Relaxed structures: CuAu(101) on TaN-ended TaN(11−21) (ε-TaN structure)

The metal film is strained to fit the substrate, and the learned potential PET-MAD placed it. DFT then relaxed the substrate's upper half and the film's two nearest planes, with the rest of the film rigid.

The strained film alone (32 Au and 32 Cu atoms), relaxed in r2SCAN+rVV10:
64
Lattice="-6.792 5.886 0 -4.2553 -11.7721 0 0 0 28.8466" pbc="T T F"
Cu -5.317 -9.488 16.733
Cu -3.407 -7.278 16.735
Au -6.034 -6.938 16.665
Cu -8.716 -6.545 16.736
Au -4.122 -4.727 16.665
Cu -6.808 -4.339 16.736
Au -9.431 -3.992 16.666
Au -2.212 -2.518 16.666
Cu -4.893 -2.128 16.735
Au -7.518 -1.786 16.666
Au -0.293 -0.314 16.665
Cu -2.98 0.084 16.736
Au -5.607 0.423 16.664
Cu -8.288 0.816 16.735
Au -3.689 2.627 16.66
Cu -6.381 3.022 16.737
Au -4.041 -8.666 18.901
Cu -6.694 -8.3 18.853
Cu -4.78 -6.091 18.851
Au -7.435 -5.724 18.903
Cu -10.09 -5.357 18.854
Cu -2.868 -3.885 18.852
Au -5.524 -3.516 18.902
Cu -8.177 -3.15 18.852
Cu -0.955 -1.677 18.852
Au -3.61 -1.309 18.902
Cu -6.263 -0.941 18.851
Au -8.918 -0.573 18.902
Au -1.698 0.899 18.901
Cu -4.352 1.264 18.854
Au -7.007 1.634 18.904
Au -5.093 3.841 18.902
Cu -4.753 -9.977 21.058
Cu -2.84 -7.77 21.058
Au -5.495 -7.402 21.058
Cu -8.149 -7.034 21.058
Au -3.582 -5.195 21.058
Cu -6.236 -4.827 21.058
Au -8.891 -4.459 21.058
Au -1.669 -2.987 21.058
Cu -4.324 -2.619 21.058
Au -6.978 -2.252 21.058
Cu -2.411 -0.412 21.058
Au -5.065 -0.044 21.058
Cu -7.72 0.324 21.058
Au -3.152 2.163 21.058
Cu -5.807 2.531 21.058
Au -6.548 5.106 21.058
Au -3.435 -9.187 23.274
Cu -6.089 -8.819 23.274
Cu -4.177 -6.612 23.274
Au -6.831 -6.244 23.274
Cu -9.485 -5.876 23.274
Cu -2.264 -4.404 23.274
Au -4.918 -4.037 23.274
Cu -7.573 -3.669 23.274
Au -3.005 -1.829 23.274
Cu -5.66 -1.462 23.274
Au -8.314 -1.094 23.274
Au -1.093 0.378 23.274
Cu -3.747 0.746 23.274
Au -6.401 1.114 23.274
Au -4.489 3.321 23.274
Cu -7.143 3.689 23.274

The substrate's slab alone (45 N and 45 Ta atoms), relaxed in r2SCAN+rVV10:
90
Lattice="-6.792 5.886 0 -4.2553 -11.7721 0 0 0 28.8466" pbc="T T F"
N -5.984 -9.037 5.5
N -6.83 -3.151 5.5
N -7.675 2.735 5.5
Ta -6.024 -7.31 6.257
N -9.786 -4.206 6.33
N -3.84 -4.206 6.33
Ta -6.869 -1.424 6.257
Ta -0.923 -1.423 6.257
N -4.685 1.68 6.33
N -7.379 -5.824 6.574
N -8.225 0.062 6.574
N -2.278 0.062 6.574
Ta -4.994 -10.115 6.729
Ta -5.839 -4.229 6.729
Ta -6.685 1.657 6.729
Ta -9.409 -6.07 6.825
Ta -3.463 -6.07 6.825
Ta -4.309 -0.184 6.825
Ta -8.807 -3.234 7.735
Ta -2.861 -3.234 7.735
Ta -3.707 2.652 7.735
N -5.143 -5.962 8.11
N -5.989 -0.076 8.11
N -0.043 -0.076 8.11
N -6.184 -9.804 8.535
N -8.818 -7.451 8.486
N -2.871 -7.451 8.486
N -7.03 -3.917 8.535
N -3.717 -1.565 8.486
N -7.876 1.968 8.535
Ta -4.934 -7.989 8.735
Ta -7.198 -6.026 8.731
Ta -5.779 -2.103 8.735
Ta -8.044 -0.139 8.731
Ta -2.097 -0.139 8.731
Ta -6.625 3.783 8.735
Ta -10.202 -4.91 9.685
Ta -4.255 -4.91 9.685
Ta -5.101 0.976 9.685
N -6.565 -7.569 10.104
N -7.411 -1.683 10.104
N -1.464 -1.683 10.104
N -4.271 -9.15 10.471
N -8.434 -5.537 10.457
N -2.487 -5.537 10.457
N -5.117 -3.263 10.471
N -3.333 0.349 10.457
N -5.963 2.623 10.471
Ta -6.385 -9.643 10.663
Ta -8.624 -7.693 10.658
Ta -7.231 -3.757 10.663
Ta -9.47 -1.807 10.658
Ta -3.524 -1.807 10.658
Ta -8.076 2.129 10.663
Ta -5.675 -6.558 11.635
Ta -6.521 -0.672 11.635
Ta -0.575 -0.672 11.635
N -8.788 -3.29 12.105
N -2.842 -3.29 12.105
N -3.687 2.596 12.105
N -3.882 -7.19 12.362
N -6.557 -4.873 12.363
N -4.728 -1.304 12.362
N -7.402 1.013 12.363
N -1.456 1.013 12.363
N -5.574 4.582 12.362
Ta -4.093 -9.338 12.616
Ta -8.653 -5.385 12.614
Ta -2.706 -5.385 12.614
Ta -4.939 -3.452 12.616
Ta -3.552 0.501 12.614
Ta -5.785 2.434 12.616
Ta -7.022 -8.111 13.612
Ta -7.868 -2.225 13.612
Ta -1.921 -2.225 13.612
N -10.281 -5.008 13.939
N -4.335 -5.008 13.939
N -5.181 0.878 13.939
N -5.268 -8.83 14.389
Ta -4.155 -7.022 14.376
N -7.987 -6.475 14.387
Ta -6.356 -5.117 14.376
N -6.113 -2.944 14.389
Ta -5 -1.136 14.376
N -8.832 -0.589 14.387
N -2.886 -0.589 14.387
Ta -7.201 0.769 14.376
Ta -1.255 0.769 14.376
N -6.959 2.942 14.389
Ta -5.846 4.75 14.376

The strained film alone (32 Au and 32 Cu atoms), relaxed in r2SCAN+rVV10:
64
Lattice="-6.792 5.886 0 -4.2553 -11.7721 0 0 0 28.8466" pbc="T T F"
Cu -5.318 -9.854 16.745
Cu -3.405 -7.646 16.745
Au -6.035 -7.299 16.696
Cu -8.714 -6.911 16.745
Au -4.123 -5.091 16.696
Cu -6.801 -4.703 16.745
Au -9.431 -4.356 16.696
Au -2.21 -2.884 16.696
Cu -4.888 -2.496 16.745
Au -7.519 -2.148 16.696
Au -0.297 -0.677 16.696
Cu -2.975 -0.289 16.745
Au -5.606 0.059 16.696
Cu -8.284 0.447 16.745
Au -3.693 2.266 16.696
Cu -6.371 2.654 16.745
Au -4.099 -8.977 18.923
Cu -6.75 -8.612 18.882
Cu -4.837 -6.404 18.882
Au -7.495 -6.034 18.923
Cu -10.146 -5.668 18.882
Cu -2.924 -4.197 18.882
Au -5.582 -3.826 18.923
Cu -8.233 -3.461 18.882
Cu -1.012 -1.99 18.882
Au -3.669 -1.619 18.923
Cu -6.32 -1.254 18.882
Au -8.978 -0.883 18.923
Au -1.756 0.588 18.923
Cu -4.408 0.953 18.882
Au -7.065 1.324 18.923
Au -5.152 3.531 18.923
Cu -4.888 -10.22 21.081
Cu -2.975 -8.013 21.081
Au -5.629 -7.645 21.081
Cu -8.284 -7.277 21.081
Au -3.716 -5.438 21.081
Cu -6.371 -5.07 21.081
Au -9.025 -4.702 21.081
Au -1.804 -3.231 21.081
Cu -4.458 -2.863 21.081
Au -7.112 -2.495 21.081
Cu -2.545 -0.656 21.081
Au -5.2 -0.288 21.081
Cu -7.854 0.08 21.081
Au -3.287 1.92 21.081
Cu -5.941 2.287 21.081
Au -6.683 4.863 21.081
Au -3.569 -9.43 23.297
Cu -6.224 -9.063 23.297
Cu -4.311 -6.855 23.297
Au -6.965 -6.487 23.297
Cu -9.62 -6.119 23.297
Cu -2.398 -4.648 23.297
Au -5.053 -4.28 23.297
Cu -7.707 -3.912 23.297
Au -3.14 -2.073 23.297
Cu -5.794 -1.705 23.297
Au -8.449 -1.337 23.297
Au -1.227 0.134 23.297
Cu -3.881 0.502 23.297
Au -6.536 0.87 23.297
Au -4.623 3.077 23.297
Cu -7.277 3.445 23.297
